Relaxed structures: FrKAg2Te2

In FrKAg2Te2, one Te atom in 8 was replaced by S, Cl or Bi. All runs used one cell of 24 atoms, in which the atoms and the lattice relaxed.

FrKAg2Te2 (P-3m1), relaxed in HISS:
{"group": "P-3m1", "cell": {"a": 4.828, "c": 10.594}, "sites": [["Ag", "2d", "1/3", "2/3", 0.724], ["Fr", "1a", 0, 0, 0], ["K", "1b", 0, 0, 0.5], ["Te", "2d", "1/3", "2/3", 0.2718]]}

S substituting for Te in FrKAg2Te2 (P-3m1), 1 in 8, relaxed in r2SCAN:
{"group": "P3m1", "cell": {"a": 9.547, "c": 10.481}, "sites": [["Ag", "1a", 0, 0, 0.2764], ["Ag", "1c", "2/3", "1/3", 0.7236], ["Ag", "3d", 0.1549, 0.3098, 0.7237], ["Ag", "3d", 0.5004, 0.0008, 0.2768], ["Fr", "1b", "1/3", "2/3", 0.9993], ["Fr", "3d", 0.3255, 0.1628, 0.9957], ["K", "1b", "1/3", "2/3", 0.5029], ["K", "3d", 0.3281, 0.1641, 0.5032], ["S", "1a", 0, 0, 0.7239], ["Te", "1c", "2/3", "1/3", 0.2704], ["Te", "3d", 0.0032, 0.5016, 0.7257], ["Te", "3d", 0.1667, 0.3333, 0.276]]}

S substituting for Te in FrKAg2Te2 (P-3m1), 1 in 8, relaxed in PBEsol:
{"group": "P3m1", "cell": {"a": 9.39, "c": 10.389}, "sites": [["Ag", "1a", 0, 0, 0.2733], ["Ag", "1c", "2/3", "1/3", 0.7253], ["Ag", "3d", 0.1546, 0.3093, 0.7267], ["Ag", "3d", 0.5003, 0.0005, 0.2747], ["Fr", "1b", "1/3", "2/3", 0.9981], ["Fr", "3d", 0.3284, 0.1642, 0.9965], ["K", "1b", "1/3", "2/3", 0.5035], ["K", "3d", 0.3283, 0.1641, 0.5027], ["S", "1a", 0, 0, 0.7275], ["Te", "1c", "2/3", "1/3", 0.2698], ["Te", "3d", 0.0036, 0.5018, 0.728], ["Te", "3d", 0.1667, 0.3334, 0.2723]]}

S substituting for Te in FrKAg2Te2 (P-3m1), 1 in 8, relaxed in HISS:
{"group": "P3m1", "cell": {"a": 9.551, "c": 10.537}, "sites": [["Ag", "1a", 0, 0, 0.2751], ["Ag", "1c", "2/3", "1/3", 0.7249], ["Ag", "3d", 0.155, 0.3101, 0.725], ["Ag", "3d", 0.5004, 0.0007, 0.2756], ["Fr", "1b", "1/3", "2/3", 0.9992], ["Fr", "3d", 0.3258, 0.1629, 0.9957], ["K", "1b", "1/3", "2/3", 0.5035], ["K", "3d", 0.3287, 0.1643, 0.5029], ["S", "1a", 0, 0, 0.7268], ["Te", "1c", "2/3", "1/3", 0.2673], ["Te", "3d", 0.003, 0.5015, 0.7287], ["Te", "3d", 0.1667, 0.3333, 0.273]]}

Cl substituting for Te in FrKAg2Te2 (P-3m1), 1 in 8, relaxed in r2SCAN:
{"group": "P3m1", "cell": {"a": 9.73, "c": 10.389}, "sites": [["Ag", "1a", 0, 0, 0.2783], ["Ag", "1c", "2/3", "1/3", 0.7206], ["Ag", "3d", 0.1779, 0.3559, 0.7232], ["Ag", "3d", 0.5009, 0.0017, 0.2771], ["Cl", "1a", 0, 0, 0.7152], ["Fr", "1b", "1/3", "2/3", 0.0059], ["Fr", "3d", 0.3233, 0.1616, 0.9981], ["K", "1b", "1/3", "2/3", 0.4952], ["K", "3d", 0.3268, 0.1634, 0.5021], ["Te", "1c", "2/3", "1/3", 0.2704], ["Te", "3d", 0.1665, 0.333, 0.2781], ["Te", "3d", 0.5027, 0.0055, 0.7262]]}

Cl substituting for Te in FrKAg2Te2 (P-3m1), 1 in 8, relaxed in PBEsol:
{"group": "P3m1", "cell": {"a": 9.552, "c": 10.312}, "sites": [["Ag", "1a", 0, 0, 0.2748], ["Ag", "1c", "2/3", "1/3", 0.7235], ["Ag", "3d", 0.175, 0.3499, 0.7261], ["Ag", "3d", 0.5004, 0.0008, 0.2741], ["Cl", "1a", 0, 0, 0.7222], ["Fr", "1b", "1/3", "2/3", 0.0046], ["Fr", "3d", 0.3272, 0.1636, 0.9996], ["K", "1b", "1/3", "2/3", 0.4963], ["K", "3d", 0.3299, 0.165, 0.5001], ["Te", "1c", "2/3", "1/3", 0.2683], ["Te", "3d", 0.1666, 0.3331, 0.2747], ["Te", "3d", 0.5023, 0.0046, 0.7287]]}

Bi substituting for Te in FrKAg2Te2 (P-3m1), 1 in 8, spin-polarized, relaxed in r2SCAN:
{"group": "P3m1", "cell": {"a": 9.625, "c": 10.707}, "sites": [["Ag", "1a", 0, 0, 0.2758], ["Ag", "1c", "2/3", "1/3", 0.7211], ["Ag", "3d", 0, 0.5, 0.2766], ["Ag", "3d", 0.1676, 0.3351, 0.7247], ["Bi", "1a", 0, 0, 0.7329], ["Fr", "1b", "1/3", "2/3", 0.0002], ["Fr", "3d", 0.3381, 0.1691, 0.0045], ["K", "1b", "1/3", "2/3", 0.4964], ["K", "3d", 0.3299, 0.165, 0.4963], ["Te", "1c", "2/3", "1/3", 0.2808], ["Te", "3d", 0.167, 0.3339, 0.2714], ["Te", "3d", 0.5004, 0.0008, 0.7241]]}

Bi substituting for Te in FrKAg2Te2 (P-3m1), 1 in 8, spin-polarized, relaxed in PBEsol:
{"group": "P3m1", "cell": {"a": 9.474, "c": 10.619}, "sites": [["Ag", "1a", 0, 0, 0.2758], ["Ag", "1c", "2/3", "1/3", 0.7243], ["Ag", "3d", 0.0001, 0.5001, 0.2743], ["Ag", "3d", 0.1684, 0.3368, 0.7262], ["Bi", "1a", 0, 0, 0.7328], ["Fr", "1b", "1/3", "2/3", 0.0005], ["Fr", "3d", 0.3355, 0.1677, 0.0033], ["K", "1b", "1/3", "2/3", 0.4972], ["K", "3d", 0.3314, 0.1657, 0.4972], ["Te", "1c", "2/3", "1/3", 0.2758], ["Te", "3d", 0.167, 0.3339, 0.2694], ["Te", "3d", 0.5006, 0.0012, 0.7274]]}
